Relaxed surfaces of Ti2AlN (P63/mmc)

Miller indices refer to the conventional cell with roughly a = 3.0 Å, c = 13.6 Å. A slab's termination, or an adsorbate's site, needn't be the most stable one. Unless it was free, the lattice is the bulk crystal's, which may come from another functional.

A (10-14) slab (10 Al, 10 N and 20 Ti atoms), relaxed in r2SCAN:
40
Lattice="2.9763 0 0 0 17.0839 0 0 0 24.2911" pbc="T T F"
Al 0 7.011 7.443
Ti 0 4.123 7.458
N 0 10.847 7.912
Ti 1.488 9.442 8.033
N 0 2.33 8.09
Ti 1.488 12.221 8.129
Al 0 14.543 8.713
Ti 0 0.479 8.76
Ti 1.488 2.775 9.422
Al 1.488 5.536 9.414
N 1.488 0.781 10.089
Ti 0 7.856 10.096
N 1.488 9.296 10.076
Ti 0 10.758 10.1
Ti 1.488 15.891 10.736
Al 1.488 13.063 10.778
Ti 0 1.178 11.475
Al 0 4 11.482
Ti 1.488 6.29 12.146
N 0 7.75 12.146
Ti 1.488 9.211 12.145
N 0 16.292 12.146
Al 0 11.501 12.809
Ti 0 14.323 12.816
Al 1.488 2.438 13.513
Ti 1.488 16.694 13.555
Ti 0 4.742 14.191
N 1.488 6.205 14.215
Ti 0 7.645 14.195
N 1.488 14.72 14.202
Al 1.488 9.964 14.877
Ti 1.488 12.726 14.869
Ti 0 15.021 15.531
Al 0 0.957 15.578
Ti 1.488 3.28 16.162
N 0 13.171 16.201
Ti 1.488 6.059 16.258
N 0 4.654 16.379
Al 0 8.489 16.848
Ti 0 11.378 16.833

A (1 0 -1 10) slab (18 Al, 18 N and 36 Ti atoms), relaxed in r2SCAN:
72
Lattice="2.9763 0 0 0 29.1538 0 0 0 25.5928" pbc="T T F"
Ti 1.488 5.102 7.412
N 0 6.434 7.861
Ti 1.488 19.001 7.9
Al 0 13.919 7.964
N 1.488 20.942 8.112
Al 0 27.747 8.233
Ti 1.488 22.845 8.263
Ti 0 2.759 8.505
Ti 1.488 7.575 8.629
Ti 0 16.652 8.991
N 1.488 4.042 9.125
Al 1.488 11.786 9.062
N 0 18.71 9.245
Al 1.488 25.548 9.363
Ti 0 20.767 9.49
Ti 1.488 0.449 9.689
Ti 0 5.376 9.771
Al 0 9.493 10.051
N 0 1.769 10.306
Ti 1.488 14.357 10.257
N 1.488 16.414 10.411
Al 0 23.298 10.596
Ti 1.488 18.469 10.668
Ti 1.488 3.076 10.938
Ti 0 27.34 10.989
Al 1.488 7.166 11.356
Ti 0 12.066 11.372
N 1.488 28.663 11.541
N 0 14.128 11.676
Ti 0 16.194 11.876
Al 1.488 21.048 11.864
Ti 0 0.812 12.152
Ti 1.488 25.096 12.17
Al 0 4.888 12.537
Ti 1.488 9.758 12.489
N 1.488 11.826 12.796
N 0 26.403 12.796
Ti 1.488 13.894 13.104
Al 0 18.765 13.056
Ti 0 22.84 13.441
Ti 1.488 27.71 13.423
Al 1.488 2.604 13.729
Ti 0 7.458 13.717
N 0 9.524 13.917
N 1.488 24.143 14.051
Ti 0 11.587 14.221
Al 1.488 16.486 14.237
Ti 0 25.466 14.604
Ti 1.488 20.576 14.655
Ti 1.488 5.184 14.925
Al 0 0.354 14.997
N 1.488 7.238 15.182
Ti 1.488 9.296 15.336
N 0 21.883 15.287
Al 0 14.159 15.541
Ti 0 18.276 15.821
Ti 1.488 23.203 15.904
Ti 0 2.885 16.103
Al 1.488 27.258 16.23
N 0 4.942 16.348
Al 1.488 11.866 16.531
N 1.488 19.61 16.468
Ti 0 7 16.602
Ti 1.488 16.077 16.964
Ti 0 20.893 17.087
Ti 1.488 0.807 17.33
Al 0 25.059 17.36
N 1.488 2.71 17.481
Al 0 9.733 17.629
Ti 1.488 4.651 17.692
N 0 17.218 17.731
Ti 1.488 18.55 18.18

A (11-28) slab (20 Al, 20 N and 40 Ti atoms), relaxed in r2SCAN:
80
Lattice="5.1551 0 0 0 18.0912 0 0 0 25.4918" pbc="T T F"
Ti 4.403 8.808 7.429
Ti 0.752 17.854 7.429
N 0.163 7.151 7.682
N 4.992 16.197 7.682
Al 1.73 2.423 7.843
Al 3.425 11.469 7.843
Ti 0.907 5.348 8.11
Ti 4.248 14.393 8.11
Ti 1.765 7.982 8.543
Ti 3.39 17.027 8.543
Al 4.304 1.583 8.77
N 2.555 6.102 8.783
Al 0.851 10.628 8.77
N 2.601 15.148 8.783
Ti 3.37 4.279 9.224
Ti 1.786 13.325 9.224
Ti 4.258 6.969 9.505
Ti 0.897 16.014 9.505
N 5.129 5.13 9.9
N 0.026 14.176 9.9
Al 1.658 0.603 9.968
Al 3.497 9.648 9.968
Ti 0.805 3.291 10.318
Ti 4.35 12.336 10.318
Ti 1.675 6.022 10.737
Ti 3.48 15.068 10.737
N 2.557 4.146 11.054
Al 0.844 8.679 11.063
N 2.598 13.191 11.054
Al 4.311 17.725 11.063
Ti 3.431 2.281 11.408
Ti 1.724 11.326 11.408
Ti 4.284 5.047 11.81
Ti 0.871 14.093 11.81
N 5.139 3.179 12.196
Al 3.424 7.701 12.154
N 0.016 12.224 12.196
Al 1.731 16.747 12.154
Ti 0.853 1.322 12.559
Ti 4.302 10.368 12.559
Ti 1.724 4.038 12.933
Ti 3.431 13.083 12.933
N 2.593 2.181 13.296
Al 0.847 6.705 13.338
N 2.562 11.227 13.296
Al 4.308 15.75 13.338
Ti 3.449 0.313 13.681
Ti 1.706 9.359 13.681
Ti 4.302 3.08 14.084
Ti 0.854 12.125 14.084
N 0.02 1.214 14.438
Al 3.422 5.726 14.429
N 5.135 10.26 14.438
Al 1.733 14.772 14.429
Ti 4.252 8.384 14.755
Ti 0.903 17.429 14.755
Ti 1.773 2.07 15.174
Ti 3.382 11.115 15.174
Al 0.919 4.758 15.524
Al 4.236 13.803 15.524
N 2.604 0.23 15.591
N 2.551 9.275 15.591
Ti 1.681 7.437 15.987
Ti 3.475 16.483 15.987
Ti 4.363 1.081 16.267
Ti 0.792 10.127 16.267
Al 3.429 3.778 16.722
N 5.132 8.304 16.709
Al 1.726 12.823 16.722
N 0.023 17.349 16.709
Ti 4.343 6.424 16.949
Ti 0.812 15.47 16.949
Ti 1.67 0.013 17.382
Ti 3.485 9.058 17.382
Al 0.848 2.937 17.649
Al 4.307 11.983 17.649
N 2.741 7.255 17.81
N 2.414 16.3 17.81
Ti 1.825 5.598 18.063
Ti 3.33 14.643 18.063

A (10-18) slab (16 Al, 16 N and 32 Ti atoms), relaxed in r2SCAN:
64
Lattice="2.9763 0 0 0 24.7137 0 0 0 25.6429" pbc="T T F"
Al 1.488 1.983 7.445
Ti 1.488 6.178 7.445
N 0 7.553 7.744
Ti 0 17.921 7.924
N 0 19.875 7.943
Ti 0 21.783 7.907
Ti 1.488 8.765 8.4
Al 1.488 12.824 8.496
Ti 0 3.964 8.731
Al 0 24.601 8.769
Ti 1.488 15.674 9.226
N 1.488 5.335 9.253
N 1.488 17.758 9.286
Ti 1.488 19.838 9.333
Al 0 10.752 9.722
Ti 0 6.71 9.765
Ti 1.488 1.818 10.227
Al 1.488 22.47 10.189
N 0 3.188 10.654
Ti 0 13.488 10.664
N 0 15.57 10.658
Ti 0 17.647 10.721
Ti 1.488 4.554 11.149
Al 1.488 8.642 11.186
Ti 0 24.412 11.613
Al 0 20.328 11.662
N 1.488 1.054 12.127
Ti 1.488 11.337 12.072
N 1.488 13.418 12.122
Ti 1.488 15.492 12.129
Ti 0 2.419 12.61
Al 0 6.505 12.571
Ti 1.488 22.257 13.033
Al 1.488 18.17 13.072
Ti 0 9.183 13.514
N 0 11.258 13.521
N 0 23.621 13.516
Ti 0 13.338 13.571
Ti 1.488 0.263 14.03
Al 1.488 4.347 13.981
Al 0 16.033 14.457
Ti 0 20.122 14.494
Ti 1.488 7.028 14.922
N 1.488 9.105 14.985
Ti 1.488 11.187 14.979
N 1.488 21.487 14.988
Ti 0 22.857 15.416
Al 0 2.206 15.454
Al 1.488 13.924 15.921
Ti 1.488 17.965 15.877
Ti 0 4.838 16.31
N 0 6.918 16.357
Ti 0 9.002 16.417
N 0 19.341 16.39
Al 1.488 0.074 16.874
Ti 1.488 20.712 16.911
Al 0 11.852 17.147
Ti 0 15.91 17.243
Ti 1.488 2.892 17.736
N 1.488 4.8 17.699
Ti 1.488 6.754 17.719
N 1.488 17.123 17.899
Ti 0 18.498 18.198
Al 0 22.692 18.198

A (10-15) slab (12 Al, 12 N and 24 Ti atoms), relaxed in r2SCAN with the first 18 atoms held:
48
Lattice="2.9763 0 0 1.4882 18.7524 0 0 0 25.6222" pbc="T T F"
Ti 1.488 11.332 10.783
Ti 1.488 1.661 11.095
Al 1.488 4.469 11.386
N 2.976 18.386 11.542
Al 2.976 13.55 11.698
Ti 2.976 16.358 11.989
Ti 2.976 6.686 12.301
N 1.488 8.124 12.478
Ti 2.976 9.561 12.655
Ti 1.488 18.642 12.967
Al 2.976 2.697 13.258
N 1.488 16.614 13.414
Al 1.488 11.778 13.57
Ti 1.488 14.586 13.862
Ti 1.488 4.915 14.174
N 2.976 6.352 14.351
Ti 1.488 7.789 14.527
Ti 2.976 16.87 14.839
Ti 1.488 5.034 7.411
Al 1.488 7.912 7.724
N 1.488 3.189 7.852
Al 2.976 17.147 8.04
Ti 1.488 1.273 8.306
Ti 2.976 10.255 8.583
N 1.488 11.668 8.614
Ti 2.976 12.999 8.974
Ti 2.976 3.473 9.222
Al 2.976 6.225 9.51
N 2.976 1.417 9.665
Al 1.488 15.292 9.758
Ti 1.488 18.129 10.118
Ti 1.488 8.455 10.453
N 2.976 9.885 10.602
Al 1.488 0.914 15.114
N 2.976 14.829 15.285
Al 2.976 10.017 15.458
Ti 2.976 12.775 15.739
Ti 2.976 3.132 16.029
N 1.488 4.589 16.214
Ti 2.976 6.027 16.395
Ti 1.488 14.982 16.633
Al 1.488 17.959 17.002
N 1.488 13.065 17.108
Al 1.488 8.333 17.271
Ti 1.488 11.217 17.551
Ti 1.488 1.443 17.826
N 2.976 2.789 18.189
Ti 1.488 4.191 18.173

A (10-16) slab (14 Al, 14 N and 28 Ti atoms), relaxed in r2SCAN:
56
Lattice="2.9763 0 0 0 20.6091 0 0 0 25.5355" pbc="T T F"
Ti 1.488 0.593 7.45
Ti 1.488 7.64 7.427
N 0 9.04 7.535
Al 1.488 14.539 7.477
N 1.488 19.325 7.728
Al 1.488 3.416 7.982
Ti 1.488 10.334 8.017
Ti 1.488 17.375 8.002
Ti 0 5.63 9.036
Al 0 12.534 9.013
Ti 0 19.482 9.115
N 1.488 7.046 9.334
N 0 17.397 9.37
Al 0 1.578 9.647
Ti 0 15.323 9.637
Ti 0 8.487 9.658
Ti 1.488 3.695 10.772
Al 1.488 10.608 10.775
Ti 1.488 17.517 10.814
N 0 5.121 11.031
N 1.488 15.449 11.077
Ti 1.488 6.544 11.33
Ti 1.488 13.384 11.319
Al 1.488 20.279 11.375
Ti 0 1.78 12.478
Al 0 8.674 12.461
Ti 0 15.569 12.523
N 1.488 3.201 12.768
N 0 13.505 12.768
Ti 0 11.442 13.012
Ti 0 4.622 13.058
Al 0 18.337 13.075
Al 1.488 6.731 14.161
Ti 1.488 13.627 14.217
Ti 1.488 20.467 14.206
N 0 1.28 14.505
N 1.488 11.561 14.458
Ti 1.488 9.494 14.722
Ti 1.488 2.707 14.764
Al 1.488 16.403 14.76
Al 0 4.824 15.888
Ti 0 11.688 15.898
Ti 0 18.524 15.878
N 0 9.614 16.165
N 1.488 19.965 16.201
Ti 0 7.529 16.421
Ti 0 0.771 16.499
Al 0 14.476 16.522
Ti 1.488 9.636 17.533
Ti 1.488 16.677 17.519
Al 1.488 2.985 17.553
N 1.488 7.686 17.808
N 0 17.971 18.001
Ti 1.488 5.809 18.086
Al 1.488 12.472 18.059
Ti 1.488 19.371 18.109

A (10-17) slab (14 Al, 14 N and 28 Ti atoms), relaxed in r2SCAN with the first 21 atoms held:
56
Lattice="2.9763 0 0 1.4882 22.6077 0 0 0 25.3127" pbc="T T F"
Ti 2.976 18.466 10.667
Ti 1.488 6.82 10.925
Al 1.488 2.727 11.209
N 2.976 8.208 11.338
Al 1.488 13.688 11.467
Ti 1.488 9.596 11.75
Ti 1.488 20.557 12.009
N 1.488 18.483 12.114
Ti 1.488 16.409 12.22
Ti 2.976 4.763 12.479
Al 2.976 0.67 12.762
N 1.488 6.151 12.891
Al 2.976 11.631 13.02
Ti 2.976 7.538 13.303
Ti 2.976 18.499 13.562
N 2.976 16.426 13.668
Ti 2.976 14.352 13.773
Ti 1.488 2.705 14.032
Al 2.976 21.221 14.315
N 2.976 4.093 14.444
Al 1.488 9.574 14.574
Ti 1.488 3.97 7.392
N 1.488 2.067 7.531
Ti 1.488 0.109 7.641
Ti 1.488 10.963 7.916
Al 1.488 6.748 8.126
N 2.976 12.351 8.126
Al 1.488 17.691 8.521
Ti 1.488 13.613 8.694
Ti 2.976 2.114 8.918
N 2.976 0.033 9.01
Ti 1.488 20.556 9.089
Ti 2.976 8.865 9.378
Al 2.976 4.784 9.646
N 1.488 10.247 9.786
Al 2.976 15.69 9.889
Ti 2.976 11.653 10.208
Ti 1.488 0.009 10.447
N 2.976 20.542 10.526
Ti 1.488 5.497 14.816
Ti 1.488 16.439 15.116
N 1.488 14.354 15.221
Ti 1.488 12.254 15.315
Ti 2.976 0.642 15.571
Al 1.488 19.168 15.932
N 1.488 2.048 15.978
Al 2.976 7.521 16.145
Ti 2.976 3.442 16.41
Ti 2.976 14.266 16.586
N 2.976 12.3 16.708
Ti 2.976 10.403 16.835
Ti 2.976 21.291 17.076
Al 2.976 17.068 17.318
Al 1.488 5.487 17.597
N 1.488 22.549 17.644
Ti 1.488 1.333 17.849
